Relaxed structures: P-3m1 SnSe2(0001) on P3121 GaPO4(0001)

7 cells of SnSe2(0001) on 4 of GaPO4(0001), with [5-4-10] along [2-1-10]; the film is strained by −4.5% and −4.5% in the plane and +4.4% along its normal. The learned potential PET-MAD placed the film on the substrate, for up to three pairs of terminations. DFT then relaxed up to 6 Å on each side of the interface, with the rest of the substrate held and the rest of the film rigid, and the same atoms of each slab alone.

The interface (24 Ga, 96 O, 24 P, 56 Se and 28 Sn atoms), relaxed in r2SCAN+rVV10:
228
Lattice="-4.8423 8.3872 0 -4.8423 -8.3872 0 0 0 60.48" pbc="T T F"
O -3.885 -2.095 7.156
O -1.464 2.099 7.156
O -6.316 2.332 7.409
O -3.895 6.525 7.409
O -4.115 -6.561 8.438
O -1.693 -2.368 8.438
Ga -7.645 3.088 8.424
Ga -5.223 7.281 8.424
P -5.679 -6.438 8.455
O -6.507 -2.677 8.524
P -3.258 -2.245 8.455
O -4.086 1.517 8.524
P -7.957 -2.513 8.615
P -5.536 1.681 8.615
O -3.637 -3.768 9.096
O -6.322 0.438 9.08
O -1.215 0.425 9.096
O -3.901 4.631 9.08
O -6.059 -5.518 9.64
O -3.638 -1.324 9.64
O -8.521 -1.362 9.717
O -6.099 2.831 9.717
Ga -5.096 -4.139 10.334
Ga -2.675 0.055 10.334
Ga -7.442 -0.014 10.425
Ga -5.021 4.179 10.425
O -6.072 -2.844 11.108
O -8.468 1.325 11.108
O -3.651 1.35 11.108
O -6.047 5.518 11.108
O -4.105 -4.752 11.813
O -1.684 -0.558 11.813
O -6.518 -0.537 11.906
O -4.097 3.657 11.906
P -3.514 -6.086 12.295
P -5.935 -1.893 12.295
P -1.093 -1.892 12.295
P -3.514 2.301 12.295
O -4.468 -1.696 12.688
O -6.889 2.497 12.688
O -2.047 2.497 12.688
O -4.468 6.691 12.688
O -4.245 -6.685 13.501
O -6.666 -2.492 13.501
O -1.823 -2.492 13.501
O -4.245 1.702 13.501
Ga -3.517 -2.295 14.134
Ga -5.938 1.898 14.134
Ga -1.096 1.898 14.134
Ga -3.517 6.092 14.134
O -4.194 -3.86 14.767
O -6.615 0.333 14.767
O -1.773 0.333 14.767
O -4.194 4.527 14.767
O -5.982 -5.366 15.58
O -8.403 -1.172 15.58
O -3.561 -1.172 15.58
O -5.982 3.021 15.58
P -5.078 -4.194 15.973
P -7.499 0 15.973
P -2.657 0 15.973
P -5.078 4.194 15.973
O -5.982 -3.021 16.365
O -8.403 1.172 16.365
O -3.561 1.172 16.365
O -5.982 5.366 16.365
O -4.194 -4.527 17.178
O -6.615 -0.333 17.178
O -1.773 -0.333 17.178
O -4.194 3.86 17.178
Ga -3.517 -6.092 17.811
Ga -5.938 -1.898 17.811
Ga -1.096 -1.898 17.811
Ga -3.517 2.295 17.811
O -4.245 -1.702 18.444
O -6.666 2.492 18.444
O -1.823 2.492 18.444
O -4.245 6.685 18.444
O -4.468 -6.691 19.257
O -6.889 -2.497 19.257
O -2.047 -2.497 19.257
O -4.468 1.696 19.257
P -3.514 -2.301 19.65
P -5.935 1.893 19.65
P -1.093 1.892 19.65
P -3.514 6.086 19.65
O -4.077 -3.67 20.042
O -6.498 0.524 20.042
O -1.656 0.524 20.042
O -4.077 4.718 20.042
O -6.089 -5.562 20.856
O -8.51 -1.369 20.856
O -3.668 -1.369 20.856
O -6.089 2.825 20.856
Ga -5.072 -4.194 21.488
Ga -7.493 0 21.488
Ga -2.65 0 21.488
Ga -5.072 4.194 21.488
O -6.089 -2.825 22.121
O -8.51 1.369 22.121
O -3.668 1.369 22.121
O -6.089 5.562 22.121
O -4.077 -4.718 22.934
O -6.499 -0.524 22.934
O -1.656 -0.524 22.934
O -4.077 3.67 22.934
P -3.611 -6.116 23.347
P -1.128 -1.902 23.339
P -3.506 2.302 23.322
P -5.995 -1.924 23.377
O -6.98 2.45 23.732
O -2.052 2.465 23.793
O -4.574 -1.784 23.924
O -4.553 6.722 23.867
O -1.951 -2.547 24.434
O -4.373 -6.756 24.533
O -6.911 -2.503 24.462
O -4.242 1.688 24.517
Ga -5.958 1.734 24.999
Ga -3.488 -2.473 25.347
Ga -1.237 1.7 25.256
Ga -8.425 -2.106 25.381
O -4.399 -4.048 25.655
O -6.375 0.188 25.859
O -2.207 0.322 26.03
O -4.458 4.907 26.185
O -6.097 3.025 26.313
O -4.04 -1.221 26.714
O -5.923 -5.65 26.788
O -8.424 -0.803 26.764
P -5.338 -4.242 26.855
O -6.396 -3.118 26.94
O -2.057 -3 26.902
P -5.734 4.459 26.894
P -7.169 -0.025 27.165
P -3.166 0.068 27.221
O -4.181 1.239 27.355
O -7.374 1.338 27.872
Ga -5.134 -2.104 28.057
Ga -5.638 2.116 28.095
O -4.548 -3.912 28.178
O -6.332 -0.755 28.252
O -5.36 3.942 28.339
O -2.563 -0.332 28.511
Se -4.556 -1.688 30.64
Se -3.896 -5.326 30.706
Se -8.133 -0.449 30.72
Se -5.247 1.9 30.665
Se -2.53 4.328 30.676
Se -5.975 5.578 30.668
Se -1.746 0.811 30.765
Sn -6.022 -0.099 32.243
Sn -5.273 -3.687 32.273
Sn -2.421 -1.238 32.32
Sn -6.684 3.561 32.258
Sn -3.905 5.934 32.318
Sn -3.108 2.353 32.381
Sn -4.578 -7.24 32.455
Se -3.206 -3.239 33.907
Se -6.637 -2.068 33.911
Se -3.929 0.304 33.867
Se -7.268 1.546 33.944
Se -4.607 3.908 33.907
Se -5.262 7.498 34.042
Se -5.943 -5.587 34.058
Se -3.876 -5.259 37.137
Se -7.335 -4.061 37.137
Se -4.567 -1.665 37.137
Se -8.026 -0.466 37.137
Se -1.8 0.732 37.137
Se -5.259 1.93 37.137
Se -5.951 5.524 37.137
Sn -4.57 -7.257 38.771
Sn -5.262 -3.663 38.771
Sn -2.495 -1.266 38.771
Sn -5.953 -0.068 38.771
Sn -3.186 2.328 38.771
Sn -6.645 3.526 38.771
Sn -3.878 5.922 38.771
Se -5.953 -5.659 40.404
Se -3.186 -3.262 40.404
Se -6.644 -2.064 40.404
Se -3.877 0.332 40.404
Se -7.336 1.53 40.404
Se -4.569 3.927 40.404
Se -5.261 7.521 40.404
Se -3.876 -5.259 43.63
Se -7.335 -4.061 43.63
Se -4.567 -1.665 43.63
Se -8.026 -0.466 43.63
Se -1.8 0.732 43.63
Se -5.259 1.93 43.63
Se -5.951 5.524 43.63
Sn -4.57 -7.257 45.264
Sn -5.262 -3.663 45.264
Sn -2.495 -1.266 45.264
Sn -5.953 -0.068 45.264
Sn -3.186 2.328 45.264
Sn -6.645 3.526 45.264
Sn -3.878 5.922 45.264
Se -5.953 -5.659 46.897
Se -3.186 -3.262 46.897
Se -6.644 -2.064 46.897
Se -3.877 0.332 46.897
Se -7.336 1.53 46.897
Se -4.569 3.927 46.897
Se -5.261 7.521 46.897
Se -3.879 -5.27 50.085
Se -4.571 -1.675 50.085
Se -8.03 -0.477 50.085
Se -1.804 0.721 50.085
Se -5.263 1.919 50.085
Se -2.496 4.315 50.085
Se -5.955 5.514 50.085
Sn -4.571 -7.266 51.717
Sn -5.263 -3.672 51.717
Sn -2.496 -1.276 51.717
Sn -5.955 -0.077 51.717
Sn -3.188 2.319 51.717
Sn -6.647 3.517 51.717
Sn -3.88 5.913 51.717
Se -5.956 -5.667 53.341
Se -3.189 -3.271 53.341
Se -6.648 -2.073 53.341
Se -3.881 0.324 53.341
Se -7.34 1.522 53.341
Se -4.573 3.918 53.341
Se -5.265 7.513 53.341

The strained slab of P-3m1 SnSe2(0001) alone (56 Se and 28 Sn atoms), relaxed in r2SCAN+rVV10:
84
Lattice="-4.8423 8.3872 0 -4.8423 -8.3872 0 0 0 35.84" pbc="T T F"
Se -3.892 -5.26 6.598
Se -4.582 -1.666 6.598
Se -8.042 -0.467 6.599
Se -1.815 0.732 6.598
Se -5.276 1.929 6.598
Se -2.508 4.326 6.596
Se -5.967 5.524 6.597
Sn -4.583 -7.255 8.223
Sn -5.275 -3.661 8.223
Sn -2.506 -1.265 8.223
Sn -5.966 -0.066 8.222
Sn -3.199 2.33 8.222
Sn -6.659 3.528 8.223
Sn -3.891 5.925 8.223
Se -5.968 -5.659 9.856
Se -3.202 -3.263 9.854
Se -6.659 -2.064 9.854
Se -3.892 0.33 9.855
Se -7.352 1.528 9.855
Se -4.585 3.925 9.854
Se -5.276 7.52 9.856
Se -3.892 -5.261 13.039
Se -4.584 -1.666 13.039
Se -8.043 -0.468 13.039
Se -1.817 0.73 13.039
Se -5.276 1.928 13.039
Se -2.509 4.324 13.039
Se -5.967 5.522 13.039
Sn -4.586 -7.259 14.674
Sn -5.278 -3.665 14.674
Sn -2.511 -1.268 14.674
Sn -5.97 -0.07 14.674
Sn -3.203 2.326 14.674
Sn -6.661 3.524 14.674
Sn -3.894 5.92 14.674
Se -5.969 -5.661 16.307
Se -3.202 -3.264 16.307
Se -6.661 -2.066 16.307
Se -3.894 0.33 16.307
Se -7.353 1.528 16.307
Se -4.585 3.925 16.307
Se -5.277 7.519 16.307
Se -3.892 -5.261 19.532
Se -4.584 -1.666 19.532
Se -8.043 -0.468 19.532
Se -1.817 0.73 19.532
Se -5.276 1.928 19.532
Se -2.509 4.324 19.532
Se -5.967 5.522 19.532
Sn -4.586 -7.259 21.167
Sn -5.278 -3.665 21.167
Sn -2.511 -1.268 21.167
Sn -5.97 -0.07 21.167
Sn -3.203 2.326 21.167
Sn -6.661 3.524 21.167
Sn -3.894 5.92 21.167
Se -5.969 -5.661 22.8
Se -3.202 -3.264 22.8
Se -6.661 -2.066 22.8
Se -3.894 0.33 22.8
Se -7.353 1.528 22.8
Se -4.585 3.925 22.8
Se -5.277 7.519 22.8
Se -3.896 -5.272 25.988
Se -4.587 -1.677 25.988
Se -8.046 -0.479 25.988
Se -1.82 0.719 25.988
Se -5.279 1.917 25.988
Se -2.512 4.314 25.988
Se -5.971 5.512 25.988
Sn -4.588 -7.268 27.62
Sn -5.279 -3.674 27.62
Sn -2.513 -1.278 27.62
Sn -5.971 -0.08 27.62
Sn -3.204 2.317 27.62
Sn -6.663 3.515 27.62
Sn -3.896 5.911 27.62
Se -5.973 -5.669 29.244
Se -3.206 -3.273 29.244
Se -6.664 -2.075 29.244
Se -3.897 0.322 29.244
Se -7.356 1.52 29.244
Se -4.589 3.916 29.244
Se -5.281 7.511 29.244
